Relaxed structures: Fm-3m LaS(100) on Cmc21 Bi2SiO5(110)

8 cells of LaS(100) on 3 of Bi2SiO5(110), with [011] along [1-10]; the film is strained by −3.0% and −4.0% in the plane and +1.1% along its normal. The learned potential PET-MAD placed the film on the substrate, for up to three pairs of terminations. DFT then relaxed up to 6 Å on each side of the interface, with the rest of the substrate held and the rest of the film rigid, and the same atoms of each slab alone.

The interface (48 Bi, 32 La, 120 O, 32 S and 24 Si atoms), relaxed in r2SCAN+rVV10:
256
Lattice="0 8.0458 0 -15.9303 0 0 0 0 46.08" pbc="T T F"
Bi -11.084 4.346 7.05
Bi -5.774 4.346 7.05
Bi -0.464 4.346 7.05
O -12.61 5.763 7.539
O -7.3 5.763 7.539
O -1.99 5.763 7.539
O -12.23 2.759 7.641
O -6.92 2.759 7.641
O -1.61 2.759 7.641
O -12.729 0.245 8.671
O -7.418 0.245 8.671
O -2.108 0.245 8.671
O -15.271 3.653 8.656
O -9.961 3.653 8.656
O -4.651 3.653 8.656
Bi -10.887 1.538 8.843
Bi -5.577 1.538 8.843
Bi -0.267 1.538 8.843
Si -12.877 6.719 8.818
Si -7.567 6.719 8.818
Si -2.257 6.719 8.818
O -14.415 6.429 9.382
O -9.105 6.429 9.382
O -3.795 6.429 9.382
O -11.786 6.163 9.941
O -6.476 6.163 9.941
O -1.166 6.163 9.941
Bi -13.489 3.776 10.164
Bi -8.179 3.776 10.164
Bi -2.869 3.776 10.164
Si -15.577 6.205 10.556
Si -10.267 6.205 10.556
Si -4.957 6.205 10.556
O -11.829 2.148 10.654
O -6.519 2.148 10.654
O -1.209 2.148 10.654
O -14.501 2.044 10.844
O -9.191 2.044 10.844
O -3.881 2.044 10.844
O -15.226 4.795 11.234
O -9.915 4.795 11.234
O -4.605 4.795 11.234
O -15.51 7.441 11.578
O -10.2 7.441 11.578
O -4.89 7.441 11.578
Bi -13.284 0.336 11.725
Bi -7.974 0.336 11.725
Bi -2.664 0.336 11.725
Bi -10.628 2.786 12.402
Bi -5.318 2.786 12.402
Bi -0.008 2.786 12.402
O -12.883 3.943 12.472
O -7.573 3.943 12.472
O -2.263 3.943 12.472
O -11.825 1.097 13.285
O -6.514 1.097 13.285
O -1.204 1.097 13.285
O -14.48 1.062 13.383
O -9.17 1.062 13.383
O -3.86 1.062 13.383
O -12.883 6.556 13.416
O -7.573 6.556 13.416
O -2.263 6.556 13.416
Si -12.992 4.976 13.7
Si -7.682 4.976 13.7
Si -2.372 4.976 13.7
Bi -15.909 7.507 14.037
Bi -10.599 7.507 14.037
Bi -5.289 7.507 14.037
O -14.409 4.688 14.499
O -9.098 4.688 14.499
O -3.788 4.688 14.499
O -11.753 4.599 14.744
O -6.443 4.599 14.744
O -1.133 4.599 14.744
Bi -13.254 1.78 15.206
Bi -7.944 1.78 15.206
Bi -2.634 1.78 15.206
Si -15.647 4.311 15.543
Si -10.337 4.311 15.543
Si -5.027 4.311 15.543
O -15.538 2.731 15.827
O -10.228 2.731 15.827
O -4.918 2.731 15.827
O -11.825 0.179 15.86
O -6.514 0.179 15.86
O -1.204 0.179 15.86
O -14.48 0.144 15.958
O -9.17 0.144 15.958
O -3.86 0.144 15.958
O -15.538 5.344 16.771
O -10.228 5.344 16.771
O -4.918 5.344 16.771
Bi -13.254 6.473 16.901
Bi -7.944 6.473 16.901
Bi -2.634 6.473 16.901
Bi -15.909 0.957 17.483
Bi -10.599 0.957 17.483
Bi -5.289 0.957 17.483
O -12.883 2.085 17.614
O -7.573 2.085 17.614
O -2.263 2.085 17.614
O -11.825 7.285 18.427
O -6.514 7.285 18.427
O -1.204 7.285 18.427
O -14.48 7.25 18.525
O -9.17 7.25 18.525
O -3.86 7.25 18.525
O -12.883 4.699 18.558
O -7.573 4.699 18.558
O -2.263 4.699 18.558
Si -12.992 3.119 18.842
Si -7.682 3.119 18.842
Si -2.372 3.119 18.842
Bi -15.909 5.65 19.178
Bi -10.599 5.65 19.178
Bi -5.289 5.65 19.178
O -14.409 2.83 19.641
O -9.098 2.83 19.641
O -3.788 2.83 19.641
O -11.753 2.742 19.885
O -6.443 2.742 19.885
O -1.133 2.742 19.885
Bi -13.254 7.968 20.348
Bi -7.944 7.968 20.348
Bi -2.634 7.968 20.348
Si -15.647 2.453 20.684
Si -10.337 2.453 20.684
Si -5.027 2.453 20.684
O -15.538 0.874 20.968
O -10.228 0.874 20.968
O -4.918 0.874 20.968
O -11.825 6.368 21.002
O -6.514 6.368 21.002
O -1.204 6.368 21.002
O -14.48 6.332 21.1
O -9.17 6.332 21.1
O -3.86 6.332 21.1
O -15.569 3.549 21.852
O -10.244 3.535 21.853
O -4.895 3.491 21.898
Bi -2.665 4.531 22.003
Bi -13.195 4.612 21.987
Bi -8.003 4.599 22.038
Bi -15.89 7.056 22.643
Bi -5.298 7.115 22.644
Bi -10.52 7.111 22.69
O -7.606 0.231 22.952
O -12.931 0.059 23.072
O -2.424 0.059 23.078
O -13.349 2.739 23.508
O -2.201 2.762 23.479
O -6.554 5.395 23.538
O -11.855 5.465 23.503
O -1.162 5.325 23.552
O -9.222 5.388 23.618
O -3.892 5.373 23.591
O -14.459 5.354 23.669
O -7.617 2.838 23.77
Si -13.162 1.271 24.102
Si -2.428 1.305 24.099
Si -7.741 1.275 24.169
Bi -15.733 3.629 24.215
Bi -10.502 3.762 24.398
Bi -5.405 3.813 24.352
O -14.52 0.884 25.005
O -9.179 1.033 24.986
O -3.846 1.381 24.991
O -1.216 1.145 25.23
O -11.879 1.367 25.2
Bi -2.524 6.112 25.18
Bi -12.972 6.256 25.223
O -6.511 1.046 25.311
O -10.82 7.056 25.526
Bi -7.775 6.009 25.653
O -4.714 7.103 25.745
Si -10.539 0.562 25.823
Si -5.012 0.628 25.881
O -12.005 4.52 25.919
Si -15.807 0.566 26.017
O -5.941 4.784 26.237
O -0.047 7.035 26.245
O -0.613 4.17 26.437
Bi -2.626 3.545 26.716
Bi -13.546 3.222 26.779
Bi -9.2 3.944 27.108
O -10.329 0.926 27.38
O -15.594 1.377 27.389
O -5.03 1.008 27.458
O -13.862 5.242 27.606
O -2.723 5.514 27.67
O -7.376 6.928 27.759
La -4.921 6.084 27.934
La -0.21 5.686 28.216
La -7.781 1.014 28.252
La -11.978 5.327 28.926
La -11.734 1.445 29.334
La -3.942 1.619 29.552
La -15.814 1.499 29.652
La -7.994 5.496 29.684
S -5.895 3.611 29.781
S -13.784 7.477 29.86
S -1.956 7.624 29.865
S -1.795 3.542 29.978
S -9.949 7.434 30.014
S -13.786 3.432 30.104
S -9.931 3.385 30.154
S -5.983 7.705 30.186
S -11.86 1.459 32.749
S -3.872 1.501 32.691
S -7.874 5.5 32.743
S -15.829 1.463 32.753
La -5.878 3.498 32.822
S -11.84 5.498 32.805
La -1.907 7.487 32.812
S -7.864 1.485 32.884
La -13.834 3.496 32.932
La -1.879 3.525 32.855
S -15.824 5.511 32.859
S -3.894 5.499 32.87
La -13.83 7.482 32.852
La -9.857 7.521 32.916
La -9.873 3.467 32.955
La -5.868 7.526 32.964
La -15.831 1.479 35.826
La -11.848 1.479 35.826
La -7.866 1.479 35.826
La -3.883 1.479 35.826
S -13.84 3.492 35.822
S -9.858 3.492 35.822
S -5.875 3.492 35.822
S -1.893 3.492 35.822
La -15.831 5.502 35.826
La -11.848 5.502 35.826
La -7.866 5.502 35.826
La -3.883 5.502 35.826
S -13.84 7.515 35.822
S -9.858 7.515 35.822
S -5.875 7.515 35.822
S -1.893 7.515 35.822
La -13.84 3.493 38.662
La -9.857 3.493 38.662
La -5.875 3.493 38.662
La -1.892 3.493 38.662
La -13.84 7.516 38.662
La -9.857 7.516 38.662
La -5.875 7.516 38.662
La -1.892 7.516 38.662
S -15.83 1.482 38.934
S -11.848 1.482 38.934
S -7.865 1.482 38.934
S -3.883 1.482 38.934
S -15.83 5.505 38.934
S -11.848 5.505 38.934
S -7.865 5.505 38.934
S -3.883 5.505 38.934

The strained slab of Fm-3m LaS(100) alone (32 La and 32 S atoms), relaxed in r2SCAN+rVV10:
64
Lattice="0 8.0458 0 -15.9303 0 0 0 0 22.4" pbc="T T F"
S -13.757 3.469 6.631
S -9.774 3.469 6.63
S -5.791 3.469 6.632
S -1.809 3.469 6.631
S -13.757 7.492 6.631
S -9.774 7.492 6.631
S -5.792 7.492 6.63
S -1.809 7.492 6.632
La -15.748 1.457 6.918
La -11.765 1.457 6.918
La -7.783 1.457 6.918
La -3.8 1.457 6.918
La -15.748 5.48 6.918
La -11.765 5.48 6.918
La -7.783 5.48 6.918
La -3.8 5.48 6.918
La -13.756 3.467 9.689
La -9.774 3.467 9.689
La -5.791 3.467 9.689
La -1.809 3.467 9.689
La -13.756 7.49 9.689
La -9.774 7.49 9.689
La -5.791 7.49 9.689
La -1.809 7.49 9.689
S -15.748 1.456 9.761
S -11.765 1.456 9.761
S -7.782 1.456 9.761
S -3.8 1.456 9.761
S -15.747 5.479 9.761
S -11.765 5.479 9.761
S -7.782 5.479 9.761
S -3.8 5.479 9.761
La -15.746 1.454 12.673
La -11.764 1.454 12.673
La -7.781 1.454 12.673
La -3.798 1.454 12.673
S -13.755 3.466 12.669
S -9.773 3.466 12.669
S -5.79 3.466 12.669
S -1.808 3.466 12.669
La -15.746 5.476 12.673
La -11.764 5.476 12.673
La -7.781 5.476 12.673
La -3.798 5.476 12.673
S -13.755 7.489 12.669
S -9.773 7.489 12.669
S -5.79 7.489 12.669
S -1.808 7.489 12.669
La -13.755 3.468 15.51
La -9.773 3.468 15.51
La -5.79 3.468 15.51
La -1.808 3.468 15.51
La -13.755 7.491 15.51
La -9.773 7.491 15.51
La -5.79 7.491 15.51
La -1.808 7.491 15.51
S -15.746 1.457 15.782
S -11.763 1.457 15.782
S -7.78 1.457 15.782
S -3.798 1.457 15.782
S -15.746 5.48 15.782
S -11.763 5.48 15.782
S -7.78 5.48 15.782
S -3.798 5.48 15.782
